Relaxed point defects in MoNa2O4 (Fd-3m)

Each is one defect in a periodic cell, named by the atoms that it adds and removes. Nearby atoms may have rearranged, and its site needn't be the most stable one. Unless it was free, the lattice is the bulk crystal's, which may come from another functional.

Mo in place of one O atom (Mo13Na24O47, charge +2), loosely relaxed in r2SCAN:
84
Lattice="-9.0672 -4.5336 4.5336 -4.5336 4.5336 9.0672 -4.5336 9.0672 -4.5336" pbc="T T T"
Na -4.521 6.686 -2.265
Na -6.94 8.947 -2.224
O -4.693 2.377 -0.061
O -6.69 4.475 -0.114
Na -2.374 2.345 0.026
Na -9.048 4.49 0.03
O -9.123 6.816 0.026
O -4.476 6.672 0.108
Na -6.758 6.806 0.077
O -6.796 9.229 0.051
O -11.436 4.741 0.293
Mo -7.893 1.125 1.133
Mo -12.8 5.52 1.128
Mo -7.758 10.194 1.174
O -8.926 0.096 2.136
O -6.924 2.156 2.205
O -13.681 4.428 2.199
Na -6.75 4.526 2.25
O -4.391 4.602 2.185
O -8.587 9.053 2.243
Na -4.637 2.227 2.32
O -11.215 2.374 2.326
Na -8.827 6.749 2.344
O -2.362 2.213 2.411
O -9.167 4.464 2.354
O -6.569 6.869 2.411
Mo -12.569 7.826 2.389
O -4.885 -0.081 2.809
Mo -10.208 3.424 3.339
Mo -5.585 7.925 3.435
Mo -5.791 -1.221 3.78
O -11.675 8.853 4.015
O -13.492 6.867 4.095
O -9.286 11.377 4.24
Na -9.203 0.155 4.342
O -9.177 2.422 4.372
O -11.239 4.44 4.367
Na -6.873 2.402 4.511
Na -13.559 4.486 4.518
O -6.613 8.948 4.455
O -11.524 0.132 4.574
Na -4.503 4.553 4.575
O -6.885 4.693 4.628
O -8.929 6.725 4.627
Na -8.917 9.011 4.564
O -9.075 -2.21 4.811
Na -11.173 6.64 4.797
O -4.481 2.081 4.887
O -6.843 -0.409 5.083
Mo -12.512 9.965 5.34
Mo -12.503 1.129 5.66
Mo -7.922 5.685 5.664
O -11.382 10.89 6.281
O -9.506 -0.071 6.526
O -13.48 9.086 6.5
O -11.472 2.163 6.669
Na -9.165 2.329 6.674
O -9.003 4.689 6.652
O -15.82 6.75 6.674
O -6.911 6.679 6.723
Na -6.032 0.796 6.796
Na -11.356 4.493 6.832
Na -13.553 6.747 6.827
Na -6.799 9.06 6.779
O -6.829 2.773 6.868
O -13.67 4.427 6.915
O -9.183 8.9 6.878
Na -15.843 9.098 6.856
O -4.585 4.586 7.022
O -11.263 6.917 6.972
Mo -10.362 -1.238 7.823
Mo -5.697 3.58 7.96
Mo -10.212 7.944 7.963
O -11.118 -0.126 8.989
O -8.987 2.072 9.045
O -13.625 2.383 9.003
Na -9.057 4.558 8.985
Na -11.329 2.259 9.078
O -6.672 4.535 9.09
Na -15.832 6.801 9.062
O -11.374 4.628 9.21
O -13.444 6.679 9.172
Na -13.611 2.336 11.355
O -11.269 2.368 11.707

Mo in place of one O atom (Mo13Na24O47, charge +4), loosely relaxed in r2SCAN:
84
Lattice="-9.0672 -4.5336 4.5336 -4.5336 4.5336 9.0672 -4.5336 9.0672 -4.5336" pbc="T T T"
Na -4.509 6.682 -2.271
Na -6.979 8.894 -2.226
Na -2.388 2.264 -0.07
O -6.648 4.508 -0.066
O -9.126 6.848 -0.083
O -4.662 2.44 -0.04
Na -8.993 4.52 -0.013
Na -6.759 6.796 0.041
O -6.775 9.158 0.078
O -4.423 6.538 0.157
O -11.425 4.898 0.407
Mo -7.924 1.15 1.12
Mo -7.748 10.167 1.154
Mo -12.742 5.632 1.264
O -8.926 0.084 2.107
O -13.706 4.475 2.121
O -6.944 2.164 2.2
O -8.638 9.072 2.227
Na -4.702 2.078 2.302
O -11.215 2.415 2.281
O -9.148 4.496 2.274
Na -6.816 4.498 2.291
Na -8.78 6.787 2.253
O -4.771 -0.208 2.437
O -2.42 2.125 2.385
O -3.65 4.477 2.36
O -6.512 6.81 2.36
Mo -13.068 7.883 3.076
Mo -10.211 3.493 3.261
Mo -5.54 7.877 3.387
Mo -5.722 -1.24 3.504
O -11.314 4.596 4.151
O -13.962 6.874 4.221
O -11.837 8.813 4.167
Na -9.014 0.171 4.332
O -9.213 2.519 4.347
O -6.547 8.92 4.399
O -9.282 11.347 4.414
O -11.29 0.22 4.47
Na -6.865 2.339 4.493
O -8.751 6.769 4.548
Na -8.807 9.04 4.532
O -6.77 -0.3 4.63
Na -13.571 4.376 4.574
O -6.867 4.617 4.657
O -9.161 -2.412 4.773
O -4.393 2.066 4.76
Na -4.627 4.535 4.766
Na -10.865 6.624 4.898
Mo -12.583 10.072 5.545
Mo -12.238 1.17 5.59
Mo -7.843 5.711 5.646
O -11.284 2.335 6.476
O -11.465 10.983 6.494
O -9.512 0.023 6.63
Na -6.158 0.511 6.579
O -9.009 4.816 6.638
O -13.566 9.134 6.613
Na -9.043 2.521 6.655
O -15.837 6.705 6.697
O -6.822 6.693 6.697
O -6.785 2.536 6.914
O -13.607 4.375 6.879
Na -11.336 4.6 6.876
Na -13.579 6.688 6.895
O -9.183 8.919 6.867
O -11.299 6.998 6.987
Na -15.936 9.03 6.98
O -4.639 4.49 7.101
Mo -11.012 -0.934 7.722
Mo -5.724 3.442 8.018
Mo -10.2 7.985 7.982
O -13.602 2.316 8.954
O -6.765 4.411 9.065
Na -9.102 4.606 9.056
Na -15.825 6.732 9.053
O -11.392 -0.132 9.223
O -9.04 2.094 9.161
Na -11.358 2.347 9.18
O -11.406 4.682 9.172
O -13.483 6.72 9.181
Na -15.799 4.522 11.246
Na -13.585 2.3 11.336
O -11.253 2.26 11.549

Mo in place of one O atom (Mo13Na24O47, charge -2), loosely relaxed in r2SCAN:
84
Lattice="-9.0672 -4.5336 4.5336 -4.5336 4.5336 9.0672 -4.5336 9.0672 -4.5336" pbc="T T T"
Na -2.262 4.522 -2.251
O -6.966 6.688 -2.333
Na -4.597 6.75 -2.305
O -9.133 6.963 -0.108
Na -2.325 2.275 0.025
O -4.656 2.395 -0.033
O -6.693 4.483 -0.04
Na -6.807 6.855 0.018
Na -9.162 4.601 0.053
O -4.444 6.66 0.143
O -6.845 9.2 0.104
O -11.403 4.742 0.193
Mo -7.949 1.14 1.102
Mo -12.809 5.635 1.089
Mo -7.821 10.263 1.125
O -8.972 0.118 2.115
O -6.931 2.166 2.138
O -13.752 4.403 2.102
O -4.443 4.638 2.197
O -8.748 9.209 2.202
Na -2.337 -0.011 2.269
Na -4.615 2.24 2.31
Na -6.812 4.571 2.298
Na -9.155 6.796 2.251
O -4.673 -0.096 2.362
O -11.247 2.338 2.396
O -2.388 2.321 2.351
O -9.138 4.397 2.412
O -6.697 6.919 2.388
Mo -12.469 7.245 2.686
Mo -5.676 -1.115 3.419
Mo -10.21 3.382 3.397
Mo -5.67 7.945 3.403
O -13.576 6.668 4.278
O -9.249 11.386 4.34
O -9.217 -2.392 4.415
O -9.183 2.342 4.409
Na -13.543 4.455 4.374
O -6.658 8.987 4.446
Na -9.035 -0.118 4.451
O -6.66 -0.076 4.478
Na -6.844 2.29 4.492
O -11.182 4.436 4.453
Na -9.025 9.041 4.51
O -11.494 0.11 4.638
Na -4.427 4.5 4.55
O -6.823 4.61 4.642
O -8.78 6.711 4.639
O -4.444 2.155 4.69
O -11.442 9.201 4.697
Na -10.964 6.751 4.945
Mo -12.479 1.117 5.699
Mo -7.849 5.627 5.68
Mo -12.509 10.215 5.687
O -9.083 -0.254 6.66
O -11.437 2.147 6.709
O -8.989 4.665 6.66
O -6.874 6.664 6.725
O -15.886 6.785 6.674
Na -13.611 6.811 6.701
O -13.498 9.164 6.721
Na -6.395 0.43 6.787
Na -9.087 2.159 6.769
Na -11.37 4.469 6.818
O -6.739 2.561 6.851
O -13.713 4.417 6.898
O -4.619 4.45 6.886
O -9.209 8.909 6.917
Na -15.856 9.152 6.937
O -11.276 6.88 7.09
Mo -10.321 -1.239 7.844
Mo -5.673 3.485 7.933
Mo -10.22 7.954 8.028
O -13.7 2.378 8.94
O -6.764 4.443 8.939
O -11.059 -0.068 9.011
Na -11.295 2.234 9.094
O -8.959 2.178 9.149
Na -9.082 4.531 9.053
Na -15.919 6.974 9.103
O -11.454 4.639 9.156
O -13.504 6.698 9.157
Na -13.597 2.261 11.302
O -11.233 2.423 11.429

Mo in place of one O atom (Mo13Na24O47, charge +3, atomic moments summing to 0.9 μB), loosely relaxed in r2SCAN:
84
Lattice="-9.0672 -4.5336 4.5336 -4.5336 4.5336 9.0672 -4.5336 9.0672 -4.5336" pbc="T T T"
Na -6.982 8.915 -2.187
Na -4.499 6.603 -2.139
O -6.687 4.468 -0.116
O -4.7 2.345 -0.041
Na -2.39 2.429 0.021
Na -9.016 4.466 0.026
O -9.142 6.758 -0.001
Na -6.784 6.803 0.132
O -6.834 9.224 0.05
O -4.518 6.691 0.158
O -11.613 4.729 0.273
Mo -13.104 5.271 1.01
Mo -7.925 1.123 1.163
Mo -7.775 10.186 1.194
O -8.948 0.092 2.177
O -6.95 2.153 2.228
O -4.398 4.58 2.184
Mo -12.623 7.698 2.227
Na -4.689 2.214 2.332
O -11.23 2.389 2.343
O -9.217 4.494 2.335
Na -6.776 4.522 2.265
O -8.607 9.049 2.261
O -2.427 2.217 2.368
O -13.643 4.346 2.378
Na -8.83 6.763 2.373
O -6.578 6.863 2.431
O -4.888 -0.123 2.784
Mo -10.24 3.461 3.349
Mo -5.596 7.92 3.455
Mo -5.793 -1.276 3.745
O -13.513 6.841 3.926
O -11.746 8.911 3.872
O -9.072 11.372 4.086
Na -9.251 0.215 4.381
O -9.197 2.48 4.393
O -11.266 4.488 4.37
Na -6.907 2.445 4.513
Na -4.506 4.565 4.493
O -6.626 8.927 4.487
O -11.544 0.18 4.57
Na -13.585 4.488 4.628
Na -8.919 9.009 4.574
O -6.898 4.69 4.654
O -8.93 6.724 4.668
Na -11.188 6.712 4.786
O -4.535 2.062 4.935
O -9.053 -2.05 5.06
O -6.841 -0.511 5.086
Mo -12.485 10.035 5.217
Mo -12.528 1.144 5.681
Mo -7.925 5.68 5.699
O -11.269 10.965 6.053
O -13.358 9.112 6.419
O -9.54 -0.016 6.605
Na -6.072 0.821 6.703
O -11.5 2.169 6.697
Na -9.201 2.355 6.696
O -8.999 4.688 6.7
O -15.794 6.73 6.662
Na -11.365 4.5 6.841
O -4.427 4.518 6.806
O -6.883 6.638 6.771
Na -6.792 9.042 6.787
Na -15.709 9.072 6.767
Na -13.524 6.754 6.863
O -9.178 8.863 6.891
O -6.811 2.864 7.014
O -13.685 4.44 6.951
O -11.259 6.892 6.98
Mo -10.429 -1.234 7.771
Mo -5.461 3.596 7.872
Mo -10.215 7.918 7.977
O -11.143 -0.185 9.003
O -9.031 2.154 9.039
O -13.634 2.373 9.011
Na -9.178 4.562 9.015
Na -11.353 2.247 9.091
Na -15.775 6.733 9.066
O -11.425 4.62 9.238
O -5.94 4.786 9.185
O -13.461 6.688 9.196
Na -13.608 2.336 11.331
O -11.273 2.309 11.683

Mo in place of one O atom (Mo13Na24O47, charge +1, atomic moments summing to 0.8 μB), loosely relaxed in r2SCAN:
84
Lattice="-9.0672 -4.5336 4.5336 -4.5336 4.5336 9.0672 -4.5336 9.0672 -4.5336" pbc="T T T"
Na -4.558 6.64 -2.251
Na -6.85 9.031 -2.242
O -4.69 2.358 -0.078
O -6.684 4.446 -0.12
Na -2.313 2.337 0.024
Na -9.037 4.477 0
O -9.114 6.816 -0.038
Na -6.785 6.813 0.028
O -6.813 9.233 0.031
O -11.342 4.605 0.087
O -4.497 6.673 0.116
Mo -12.603 5.295 1.147
Mo -7.786 10.206 1.14
Mo -7.909 1.116 1.156
O -8.939 0.091 2.174
O -6.933 2.159 2.209
O -13.61 4.327 2.224
O -4.422 4.627 2.192
Mo -12.575 7.613 2.217
O -8.636 9.084 2.214
Na -4.65 2.247 2.309
O -2.402 2.343 2.339
Na -6.782 4.548 2.266
Na -8.965 6.76 2.32
Na -10.669 9.769 2.305
O -11.213 2.385 2.354
O -9.156 4.451 2.374
O -6.628 6.893 2.4
O -4.862 -0.083 2.715
Mo -10.199 3.426 3.374
Mo -5.622 7.931 3.421
Mo -5.77 -1.225 3.694
O -13.528 6.807 3.904
O -11.74 8.979 4.137
O -9.246 11.385 4.276
Na -9.195 0.14 4.421
O -9.162 2.416 4.395
O -11.203 4.416 4.446
Na -6.864 2.385 4.531
Na -13.539 4.481 4.507
O -6.637 8.957 4.453
O -11.534 0.141 4.583
Na -4.494 4.55 4.574
O -6.881 4.686 4.647
O -8.911 6.721 4.65
Na -8.949 9.015 4.556
Na -11.189 6.69 4.688
O -4.475 2.11 4.818
O -6.815 -0.411 4.976
O -8.956 -2.184 5.086
Mo -12.54 10.057 5.41
Mo -12.517 1.14 5.667
Mo -7.905 5.689 5.686
O -11.399 10.973 6.376
O -13.476 9.092 6.547
O -9.508 0.076 6.634
O -11.511 2.19 6.678
Na -9.151 2.339 6.74
O -8.973 4.695 6.69
O -15.834 6.729 6.655
O -6.887 6.698 6.73
Na -11.341 4.512 6.844
Na -13.558 6.759 6.826
Na -15.825 9.081 6.834
O -6.783 2.74 6.891
O -13.692 4.429 6.911
O -11.258 6.898 6.936
O -9.176 8.884 6.876
O -4.592 4.578 6.987
Mo -10.374 -1.144 7.763
Mo -10.213 7.919 7.945
Mo -5.661 3.576 7.978
O -11.106 -0.138 9.047
O -13.664 2.387 8.99
Na -15.83 6.784 9.047
Na -11.347 2.246 9.097
O -9.035 2.174 9.136
Na -9.06 4.538 9.059
O -6.672 4.54 9.069
O -11.397 4.624 9.226
O -13.451 6.657 9.179
Na -15.864 4.536 11.321
Na -13.602 2.325 11.378
O -11.274 2.364 11.637

Mo in place of one O atom (Mo13Na24O47, charge +5, atomic moments summing to 0.9 μB), loosely relaxed in r2SCAN:
84
Lattice="-9.0672 -4.5336 4.5336 -4.5336 4.5336 9.0672 -4.5336 9.0672 -4.5336" pbc="T T T"
Na -4.689 6.536 -2.47
Na -6.962 8.907 -2.226
Na -8.87 4.495 -0.151
O -4.469 6.728 -0.215
Na -2.32 2.187 -0.072
O -6.508 4.535 -0.094
Na -6.853 6.819 -0.057
O -4.597 2.401 -0.003
O -9.186 6.83 0.001
O -6.865 9.194 0.029
O -11.404 4.841 0.529
Mo -7.814 10.22 1.108
Mo -7.925 1.13 1.165
Mo -12.427 5.302 1.845
O -8.916 4.35 2.113
O -8.947 0.089 2.177
O -6.964 2.176 2.225
O -11.02 2.318 2.163
O -13.723 4.233 2.231
Na -6.64 4.498 2.244
O -3.936 4.717 2.204
Na -8.713 6.8 2.249
O -8.686 9.118 2.183
Na -4.75 1.93 2.343
O -6.416 6.798 2.265
O -4.745 -0.307 2.442
O -2.425 2.363 2.542
Mo -10.074 3.473 3.063
Mo -13.028 7.624 3.141
Mo -5.505 7.844 3.37
O -11.339 4.824 3.481
Mo -5.743 -1.237 3.566
O -11.854 8.9 4.101
O -9.225 11.333 4.348
Na -9.014 0.2 4.436
O -9.27 2.631 4.367
O -6.567 8.843 4.363
O -11.382 0.229 4.474
Na -6.842 2.327 4.514
O -13.496 6.64 4.464
O -8.8 6.711 4.528
Na -8.842 8.987 4.466
O -6.732 -0.156 4.6
O -6.912 4.608 4.63
O -4.463 2.13 4.73
Na -13.722 4.41 4.661
Na -4.72 4.493 4.906
Na -10.928 6.596 4.902
Mo -12.421 1.345 5.33
Mo -12.65 10.072 5.422
Mo -7.879 5.68 5.642
O -8.884 -2.224 5.917
O -11.411 2.44 6.209
O -11.508 10.955 6.376
O -13.621 9.131 6.515
O -9.052 4.788 6.632
O -15.86 6.735 6.635
Na -6.242 0.513 6.665
Na -9.067 2.506 6.709
O -6.833 6.648 6.693
Na -6.729 8.987 6.655
Na -13.583 6.711 6.843
O -9.102 8.818 6.843
O -9.693 0.083 6.9
O -6.759 2.622 6.924
O -13.556 4.366 6.907
O -11.266 6.951 7.032
Na -15.936 9.04 7.011
Na -11.329 4.638 7.078
O -4.612 4.564 7.155
Mo -11.351 -0.497 7.431
Mo -5.68 3.479 8.047
Mo -10.129 7.927 7.982
O -13.562 2.28 8.939
Na -15.807 6.641 8.945
O -11.469 -0.135 9.102
O -9.128 2.13 9.086
O -6.696 4.445 9.129
Na -9.045 4.55 9.086
O -13.445 6.657 9.153
O -11.362 4.646 9.287
Na -11.354 2.403 9.426
Na -13.61 2.319 11.266
O -11.345 2.259 11.685

Mo in place of one O atom (Mo13Na24O47, charge -1, atomic moments summing to 0.6 μB), loosely relaxed in r2SCAN:
84
Lattice="-9.0672 -4.5336 4.5336 -4.5336 4.5336 9.0672 -4.5336 9.0672 -4.5336" pbc="T T T"
O -6.962 6.659 -2.351
Na -4.597 6.752 -2.302
O -9.127 6.941 -0.091
Na -2.35 2.282 -0.001
O -4.665 2.398 -0.022
O -6.687 4.484 -0.031
Na -9.142 4.578 0.045
Na -6.789 6.847 0.01
O -4.436 6.666 0.14
O -6.858 9.214 0.103
O -11.41 4.758 0.205
Mo -7.947 1.142 1.111
Mo -12.838 5.606 1.057
Mo -7.842 10.251 1.136
O -8.97 0.121 2.127
O -6.929 2.164 2.149
O -13.774 4.414 2.103
O -4.427 4.632 2.192
O -8.773 9.191 2.206
Na -11.324 0.003 2.282
Na -2.363 -0.041 2.26
Na -4.605 2.238 2.314
O -2.355 2.299 2.337
Na -6.789 4.563 2.3
Na -9.043 6.801 2.264
O -4.699 -0.107 2.408
O -11.246 2.373 2.392
O -9.134 4.42 2.401
O -6.68 6.918 2.384
Mo -12.41 7.253 2.664
Mo -10.216 3.422 3.386
Mo -5.657 7.944 3.404
Mo -5.686 -1.135 3.462
O -13.532 6.677 4.26
O -9.261 11.397 4.333
O -9.238 -2.395 4.417
Na -9.053 -0.102 4.441
O -9.204 2.379 4.403
Na -13.554 4.454 4.388
O -11.192 4.472 4.44
O -6.656 8.978 4.443
O -6.672 -0.102 4.53
Na -6.856 2.295 4.489
Na -4.424 4.506 4.543
Na -9.012 9.052 4.53
O -11.485 0.111 4.637
O -6.84 4.625 4.643
O -8.822 6.713 4.622
O -4.443 2.149 4.698
O -11.443 9.167 4.667
Na -10.995 6.757 4.973
Mo -12.472 1.119 5.695
Mo -7.874 5.642 5.666
Mo -12.503 10.188 5.671
O -9.06 -0.257 6.655
O -11.43 2.146 6.707
O -8.995 4.682 6.655
O -6.895 6.681 6.699
O -15.903 6.77 6.679
Na -13.618 6.799 6.715
O -13.498 9.155 6.71
Na -6.404 0.468 6.809
Na -9.093 2.173 6.766
O -6.75 2.581 6.842
Na -11.378 4.468 6.829
O -13.71 4.422 6.898
O -4.622 4.46 6.886
O -9.214 8.905 6.921
Na -15.859 9.139 6.923
O -11.283 6.888 7.105
Mo -10.277 -1.271 7.808
Mo -5.683 3.498 7.926
Mo -10.222 7.956 8.035
O -13.686 2.378 8.941
O -6.771 4.455 8.934
O -11.007 -0.102 8.981
Na -11.292 2.227 9.098
Na -9.096 4.53 9.062
Na -15.915 6.96 9.103
O -8.952 2.165 9.152
O -11.456 4.635 9.167
O -13.505 6.7 9.166
Na -13.61 2.269 11.296
O -11.23 2.409 11.465

Mo in place of one Na atom (Mo13Na23O48, charge +5), loosely relaxed in r2SCAN:
84
Lattice="-9.0672 -4.5336 4.5336 -4.5336 4.5336 9.0672 -4.5336 9.0672 -4.5336" pbc="T T T"
O -6.837 6.628 -2.46
Na -6.805 9.111 -2.206
Na -4.402 6.907 -2.14
O -4.59 2.451 -0.267
O -6.592 4.442 -0.263
O -9.11 6.906 -0.145
Na -9.081 4.532 0.012
Na -6.8 6.799 0
Na -2.209 2.306 0.099
O -11.495 4.622 0.059
O -4.489 6.69 0.143
O -7.005 9.154 0.262
Mo -7.89 1.139 1.078
Mo -12.506 5.653 1.094
Mo -8.014 10.141 1.269
O -8.937 0.115 2.082
O -6.866 2.164 2.096
O -13.541 4.624 2.107
O -11.473 6.655 2.127
Na -9.197 6.693 2.138
Na -6.793 4.485 2.206
O -4.484 4.645 2.193
O -4.581 -0.116 2.34
Na -4.533 2.264 2.269
Na -11.197 0.128 2.403
O -11.194 2.41 2.404
O -2.199 2.366 2.439
O -9.125 4.443 2.429
O -6.762 6.964 2.463
O -9.035 9.094 2.595
Mo -5.611 -1.141 3.356
Mo -10.161 3.411 3.438
Mo -5.801 7.989 3.481
O -6.616 -0.118 4.403
Na -6.856 2.224 4.438
O -9.151 2.37 4.449
Na -11.462 6.691 4.402
Na -9.066 -0.001 4.533
O -11.171 4.442 4.475
Na -13.588 4.531 4.522
Na -4.519 4.531 4.521
O -13.744 6.906 4.491
O -7.129 9.035 4.5
Mo -9.067 9.064 4.532
O -9.12 10.999 4.479
O -8.984 -2.374 4.617
O -6.975 4.751 4.638
O -9.013 7.132 4.585
O -11.002 9.092 4.567
O -11.517 0.114 4.663
O -4.473 2.076 4.798
Mo -7.984 5.77 5.612
Mo -12.331 10.139 5.586
Mo -12.522 1.137 5.71
O -9.094 9.035 6.468
O -8.958 4.755 6.624
O -6.957 6.722 6.634
O -13.34 9.153 6.595
Na -6.933 -0.127 6.664
O -11.505 2.163 6.733
Na -9.163 2.222 6.744
Na -11.393 4.485 6.807
O -16.06 6.631 6.762
Na -13.599 6.799 6.801
O -11.135 6.966 6.835
Na -15.808 9.111 6.794
O -9.195 -0.119 6.984
O -6.641 2.336 6.959
O -4.639 4.305 6.976
O -13.861 4.442 7.006
Mo -10.116 7.989 7.797
Mo -10.242 -1.142 7.989
Mo -5.614 3.285 7.985
O -11.258 -0.115 9.017
O -13.864 2.453 9.008
O -6.623 4.304 8.962
O -8.801 2.075 9.127
Na -11.334 2.266 9.067
Na -9.076 4.529 9.08
O -11.407 4.646 9.117
O -13.455 6.693 9.111
Na -15.739 6.905 9.194
Na -13.505 2.306 11.39
O -11.162 2.366 11.401

Mo in place of one Na atom (Mo13Na23O48, charge +4, atomic moments summing to 0.9 μB), loosely relaxed in r2SCAN:
84
Lattice="-9.0672 -4.5336 4.5336 -4.5336 4.5336 9.0672 -4.5336 9.0672 -4.5336" pbc="T T T"
O -6.855 6.659 -2.426
Na -4.421 6.877 -2.166
Na -6.802 9.102 -2.212
O -4.592 2.445 -0.26
O -6.601 4.444 -0.255
O -9.125 6.905 -0.141
Na -9.074 4.532 0.007
Na -6.799 6.799 0
Na -2.214 2.296 0.079
O -11.482 4.622 0.071
O -4.474 6.691 0.14
O -6.996 9.152 0.254
Mo -7.898 1.137 1.091
Mo -12.497 5.652 1.104
Mo -7.992 10.158 1.267
O -8.939 0.115 2.099
O -6.872 2.164 2.107
O -13.528 4.622 2.118
O -11.468 6.663 2.132
Na -6.795 4.493 2.21
O -4.471 4.644 2.187
Na -9.177 6.72 2.165
O -4.593 -0.115 2.346
Na -4.533 2.265 2.268
Na -11.227 0.099 2.373
O -11.198 2.401 2.401
O -2.194 2.365 2.426
O -9.137 4.442 2.416
O -6.744 6.936 2.427
O -9.009 9.124 2.543
Mo -5.624 -1.14 3.363
Mo -10.17 3.411 3.429
Mo -5.799 7.972 3.459
O -6.632 -0.119 4.405
O -9.156 2.373 4.443
Na -11.434 6.72 4.422
Na -9.066 -0.001 4.533
Na -6.851 2.235 4.455
O -11.183 4.441 4.462
Na -13.592 4.531 4.526
Na -4.527 4.53 4.529
O -13.74 6.905 4.475
O -7.076 9.006 4.475
Mo -9.066 9.064 4.533
O -9.145 11.051 4.454
O -8.977 -2.377 4.624
O -6.972 4.759 4.63
O -8.988 7.077 4.611
O -11.056 9.124 4.592
O -11.5 0.115 4.661
O -4.472 2.082 4.792
Mo -7.967 5.778 5.631
Mo -12.332 10.158 5.608
Mo -12.51 1.136 5.703
O -9.123 9.005 6.523
O -8.967 4.76 6.627
O -13.346 9.152 6.604
Na -6.905 -0.102 6.694
O -11.493 2.164 6.728
Na -9.145 2.232 6.75
O -16.027 6.66 6.745
O -6.926 6.707 6.67
Na -11.389 4.494 6.804
Na -13.6 6.799 6.8
Na -15.811 9.103 6.797
O -6.672 2.354 6.928
O -11.172 6.937 6.855
O -9.194 -0.119 6.967
O -4.631 4.302 6.972
O -13.854 4.445 6.997
Mo -10.139 7.971 7.8
Mo -10.236 -1.141 7.976
Mo -5.631 3.283 7.968
O -11.253 -0.115 9.005
O -13.859 2.446 9.006
O -6.626 4.301 8.968
O -8.806 2.082 9.128
Na -11.333 2.265 9.067
Na -9.069 4.53 9.072
O -11.413 4.645 9.129
O -13.46 6.692 9.126
Na -15.766 6.877 9.177
Na -13.522 2.295 11.385
O -11.173 2.365 11.405
